Relaxed structures from a DFT study of CCHCHCHCHC adsorbed on Ru/Si-terminated CsCl-type RuSi(110)

They can include metastable forms and reference structures, such as a clean host or a free molecule. Learned potentials proposed many of the starting structures, and made any amorphous part.

A slab (C6H4Ru32Si32), relaxed in rev-vdW-DF2 with the first 32 atoms held:
74
Lattice="10.1525 0 0 -3.3842 9.5719 0 0 0 25" pbc="T T F"
Ru 0.846 1.196 6
Si 3.384 1.196 6
Ru 5.922 1.196 6
Si 8.46 1.196 6
Si 0 3.59 6
Ru 2.538 3.59 6
Si 5.076 3.59 6
Ru 7.614 3.59 6
Ru -0.846 5.982 6
Si 1.692 5.982 6
Ru 4.23 5.982 6
Si 6.768 5.982 6
Si -1.692 8.375 6
Ru 0.846 8.375 6
Si 3.384 8.375 6
Ru 5.922 8.375 6
Si 0 0 8.072
Ru 2.538 0 8.072
Si 5.076 0 8.072
Ru 7.614 0 8.072
Ru -0.846 2.393 8.072
Si 1.692 2.393 8.072
Ru 4.23 2.393 8.072
Si 6.768 2.393 8.072
Si -1.692 4.786 8.072
Ru 0.846 4.786 8.072
Si 3.384 4.786 8.072
Ru 5.922 4.786 8.072
Ru -2.538 7.179 8.072
Si 0 7.179 8.072
Ru 2.538 7.179 8.072
Si 5.076 7.179 8.072
Ru 0.856 1.219 10.141
Ru 5.924 1.196 10.093
Ru 7.614 3.59 10.081
Ru -0.847 5.983 10.093
Ru 4.22 5.96 10.14
Ru 0.846 8.376 10.058
Ru 5.922 8.376 10.076
Si 3.421 1.164 10.168
Si 8.466 1.187 10.15
Si -0.014 3.594 10.183
Ru 2.538 3.59 10.195
Si 5.09 3.585 10.183
Si 1.656 6.015 10.168
Si 6.763 5.992 10.15
Si -1.698 8.36 10.157
Si 3.39 8.391 10.157
Ru 7.568 7.183 12.114
Ru 2.517 7.278 12.105
Ru -0.825 9.473 12.105
Ru 4.277 9.569 12.114
Si 1.959 2.195 12.218
Ru 4.388 2.32 12.196
Ru 9.267 2.47 12.165
Ru 5.962 4.709 12.165
Ru 0.688 4.859 12.196
Si 3.117 4.985 12.217
Si 0.017 0.04 12.267
Si 5.093 0.007 12.319
Si 6.87 2.339 12.269
Si 8.359 4.841 12.268
Si 5.059 7.14 12.267
Si -0.017 7.173 12.319
C 0.77 3.03 13.308
C 4.306 4.15 13.308
C 4.254 3.413 14.501
C 0.82 3.774 14.498
H 5.218 3.074 14.901
H -0.145 4.111 14.896
C 3.204 3.424 15.485
C 1.869 3.77 15.483
H 3.596 3.228 16.49
H 1.476 3.972 16.486

A slab (C6H4Ru32Si32), relaxed in rev-vdW-DF2 with the first 32 atoms held:
74
Lattice="10.1525 0 0 -3.3842 9.5719 0 0 0 25" pbc="T T F"
Ru 0.846 1.196 6
Si 3.384 1.196 6
Ru 5.922 1.196 6
Si 8.46 1.196 6
Si 0 3.59 6
Ru 2.538 3.59 6
Si 5.076 3.59 6
Ru 7.614 3.59 6
Ru -0.846 5.982 6
Si 1.692 5.982 6
Ru 4.23 5.982 6
Si 6.768 5.982 6
Si -1.692 8.375 6
Ru 0.846 8.375 6
Si 3.384 8.375 6
Ru 5.922 8.375 6
Si 0 0 8.072
Ru 2.538 0 8.072
Si 5.076 0 8.072
Ru 7.614 0 8.072
Ru -0.846 2.393 8.072
Si 1.692 2.393 8.072
Ru 4.23 2.393 8.072
Si 6.768 2.393 8.072
Si -1.692 4.786 8.072
Ru 0.846 4.786 8.072
Si 3.384 4.786 8.072
Ru 5.922 4.786 8.072
Ru -2.538 7.179 8.072
Si 0 7.179 8.072
Ru 2.538 7.179 8.072
Si 5.076 7.179 8.072
Ru 0.834 1.192 10.093
Ru 2.52 3.607 10.075
Si 5.037 3.606 10.142
Ru 7.655 3.553 10.126
Ru -0.835 5.967 10.072
Si 1.679 5.97 10.149
Ru 4.205 6.014 10.121
Si 6.798 5.971 10.143
Ru 0.851 8.387 10.082
Ru 5.899 8.363 10.148
Si 3.366 1.202 10.166
Ru 5.957 1.212 10.164
Si 8.468 1.192 10.172
Si 0.004 3.579 10.19
Si -1.674 8.368 10.17
Si 3.354 8.362 10.166
Ru 2.55 0 12.127
Ru 4.13 2.439 12.11
Ru 0.847 4.805 12.114
Ru 5.928 4.792 12.062
Ru -2.431 7.139 12.119
Si 5.024 0.094 12.233
Ru -0.759 2.249 12.205
Si 8.465 4.723 12.193
Si 3.398 4.86 12.24
Ru 2.475 7.267 12.177
Si -3.324 9.468 12.223
Si 1.672 2.375 12.295
Si 0.06 7.218 12.314
Ru 4.213 9.54 12.255
Si 6.5 2.524 12.356
Si 5.351 7.05 12.4
C 7.722 1.705 13.398
C 4.042 7.748 13.463
C 8.631 1.936 14.441
C 4.169 8.798 14.393
H 8.646 2.923 14.916
H 3.248 9.18 14.858
C 5.412 9.146 15.125
C 9.267 0.844 15.174
H 5.93 8.348 15.666
H -0.01 1.08 15.783

A slab (C6H4Ru32Si32), relaxed in rev-vdW-DF2 with the first 32 atoms held:
74
Lattice="10.1525 0 0 -3.3842 9.5719 0 0 0 25" pbc="T T F"
Ru 0.846 1.196 6
Si 3.384 1.196 6
Ru 5.922 1.196 6
Si 8.46 1.196 6
Si 0 3.59 6
Ru 2.538 3.59 6
Si 5.076 3.59 6
Ru 7.614 3.59 6
Ru -0.846 5.982 6
Si 1.692 5.982 6
Ru 4.23 5.982 6
Si 6.768 5.982 6
Si -1.692 8.375 6
Ru 0.846 8.375 6
Si 3.384 8.375 6
Ru 5.922 8.375 6
Si 0 0 8.072
Ru 2.538 0 8.072
Si 5.076 0 8.072
Ru 7.614 0 8.072
Ru -0.846 2.393 8.072
Si 1.692 2.393 8.072
Ru 4.23 2.393 8.072
Si 6.768 2.393 8.072
Si -1.692 4.786 8.072
Ru 0.846 4.786 8.072
Si 3.384 4.786 8.072
Ru 5.922 4.786 8.072
Ru -2.538 7.179 8.072
Si 0 7.179 8.072
Ru 2.538 7.179 8.072
Si 5.076 7.179 8.072
Ru 0.837 1.175 10.134
Si 3.353 1.243 10.147
Ru 5.912 1.187 10.129
Ru 2.515 3.589 10.054
Si 5.088 3.624 10.146
Ru 7.586 3.569 10.062
Ru -0.846 5.964 10.057
Ru 4.236 5.982 10.075
Si 6.777 5.974 10.134
Ru 5.951 8.389 10.149
Si 8.448 1.222 10.157
Si -0.014 3.595 10.152
Si 1.678 5.987 10.191
Si -1.673 8.364 10.195
Ru 0.838 8.4 10.154
Si 3.395 8.371 10.169
Ru 9.243 2.447 12.106
Ru 4.223 2.533 12.077
Ru 0.857 4.73 12.11
Ru 5.997 4.822 12.111
Ru 2.663 7.102 12.141
Ru 2.548 0.04 12.225
Si 4.905 0.252 12.191
Si 1.671 2.377 12.207
Ru -2.373 7.121 12.18
Si 5.208 7.167 12.23
Ru 4.196 9.48 12.177
Si 6.75 2.391 12.254
Si 3.441 4.843 12.29
Si 9.873 0.151 12.43
Si -1.62 4.836 12.353
Si 0.097 7.01 12.603
C -2.432 8.762 13.406
C 2.58 8.902 13.361
C 2.062 7.897 14.194
C 0.543 7.762 14.343
C -1.533 9.396 14.313
C -0.15 9.096 14.415
H 1.522 0.75 14.804
H 3.818 0.305 14.924
H 2.688 7.368 14.921
H 0.279 7.107 15.19

A slab (C6H4Ru32Si32), relaxed in rev-vdW-DF2 with the first 32 atoms held:
74
Lattice="10.1525 0 0 -3.3842 9.5719 0 0 0 25" pbc="T T F"
Ru 0.846 1.196 6
Si 3.384 1.196 6
Ru 5.922 1.196 6
Si 8.46 1.196 6
Si 0 3.59 6
Ru 2.538 3.59 6
Si 5.076 3.59 6
Ru 7.614 3.59 6
Ru -0.846 5.982 6
Si 1.692 5.982 6
Ru 4.23 5.982 6
Si 6.768 5.982 6
Si -1.692 8.375 6
Ru 0.846 8.375 6
Si 3.384 8.375 6
Ru 5.922 8.375 6
Si 0 0 8.072
Ru 2.538 0 8.072
Si 5.076 0 8.072
Ru 7.614 0 8.072
Ru -0.846 2.393 8.072
Si 1.692 2.393 8.072
Ru 4.23 2.393 8.072
Si 6.768 2.393 8.072
Si -1.692 4.786 8.072
Ru 0.846 4.786 8.072
Si 3.384 4.786 8.072
Ru 5.922 4.786 8.072
Ru -2.538 7.179 8.072
Si 0 7.179 8.072
Ru 2.538 7.179 8.072
Si 5.076 7.179 8.072
Ru 0.837 1.213 10.102
Ru 5.913 1.193 10.085
Ru 7.623 3.578 10.099
Ru -0.859 5.996 10.064
Ru 0.824 8.389 10.077
Ru 5.925 8.365 10.084
Si 3.39 1.193 10.195
Si 8.474 1.188 10.189
Si -0.005 3.592 10.17
Ru 2.567 3.583 10.162
Si 5.086 3.586 10.185
Ru 4.244 5.947 10.162
Si 1.659 6.012 10.163
Si 6.779 6.003 10.151
Si -1.689 8.382 10.17
Si 3.384 8.379 10.152
Ru 2.511 0.007 12.121
Ru -0.826 2.416 12.142
Ru 0.768 4.821 12.107
Ru -2.535 7.175 12.114
Ru 2.514 7.255 12.098
Ru 4.236 9.513 12.109
Si 10.128 0.012 12.24
Si 6.829 2.249 12.206
Ru 4.365 2.316 12.216
Si 1.698 2.396 12.22
Ru 6.013 4.7 12.175
Si -1.669 4.854 12.327
Si 3.166 4.977 12.298
Si 5.071 7.101 12.28
Si 0.018 7.225 12.282
Si 1.656 9.531 12.345
C 4.435 4.147 13.329
C 7.579 3.56 13.415
C 4.234 3.248 14.411
H 3.189 3.112 14.725
C 7.578 3.353 14.814
H 8.548 3.43 15.323
C 5.152 2.75 15.377
C 6.522 2.916 15.616
H 4.643 2.205 16.18
H 6.828 2.605 16.62

A slab (C6H4Ru32Si32), relaxed in rev-vdW-DF2 with the first 32 atoms held:
74
Lattice="10.1525 0 0 -3.3842 9.5719 0 0 0 25" pbc="T T F"
Ru 0.846 1.196 6
Si 3.384 1.196 6
Ru 5.922 1.196 6
Si 8.46 1.196 6
Si 0 3.59 6
Ru 2.538 3.59 6
Si 5.076 3.59 6
Ru 7.614 3.59 6
Ru -0.846 5.982 6
Si 1.692 5.982 6
Ru 4.23 5.982 6
Si 6.768 5.982 6
Si -1.692 8.375 6
Ru 0.846 8.375 6
Si 3.384 8.375 6
Ru 5.922 8.375 6
Si 0 0 8.072
Ru 2.538 0 8.072
Si 5.076 0 8.072
Ru 7.614 0 8.072
Ru -0.846 2.393 8.072
Si 1.692 2.393 8.072
Ru 4.23 2.393 8.072
Si 6.768 2.393 8.072
Si -1.692 4.786 8.072
Ru 0.846 4.786 8.072
Si 3.384 4.786 8.072
Ru 5.922 4.786 8.072
Ru -2.538 7.179 8.072
Si 0 7.179 8.072
Ru 2.538 7.179 8.072
Si 5.076 7.179 8.072
Ru 0.855 1.189 10.084
Ru 5.919 1.207 10.074
Ru 2.561 3.601 10.138
Ru 7.619 3.586 10.1
Ru -0.858 5.982 10.074
Ru 5.919 8.349 10.138
Ru 0.825 8.39 10.071
Si 3.38 1.192 10.158
Si 8.475 1.194 10.165
Si 0.007 3.576 10.165
Si 5.083 3.585 10.164
Si 1.652 6.002 10.154
Ru 4.245 5.972 10.192
Si 6.774 5.976 10.165
Si -1.69 8.379 10.158
Si 3.352 8.406 10.154
Ru 2.536 -0.001 12.117
Ru 7.593 0.043 12.11
Ru -0.788 2.351 12.123
Ru 0.797 4.791 12.109
Ru 2.44 7.248 12.107
Si 1.746 2.419 12.249
Ru 4.343 2.372 12.152
Ru 6.071 4.678 12.215
Ru -2.483 7.076 12.153
Si 5.073 0.04 12.3
Si 6.892 2.377 12.29
Si -1.637 4.674 12.291
Si 3.18 4.931 12.282
Si -0.04 7.167 12.3
Si 4.873 7.322 12.284
Si 6.76 9.511 12.25
C 4.426 4.122 13.374
C 6.047 6.411 13.378
C 4.406 3.865 14.776
C 6.279 6.51 14.781
H 3.733 3.054 15.088
H 6.82 7.414 15.097
C 5.095 4.49 15.797
C 5.916 5.651 15.799
H 4.916 4.068 16.79
H 6.252 5.958 16.793
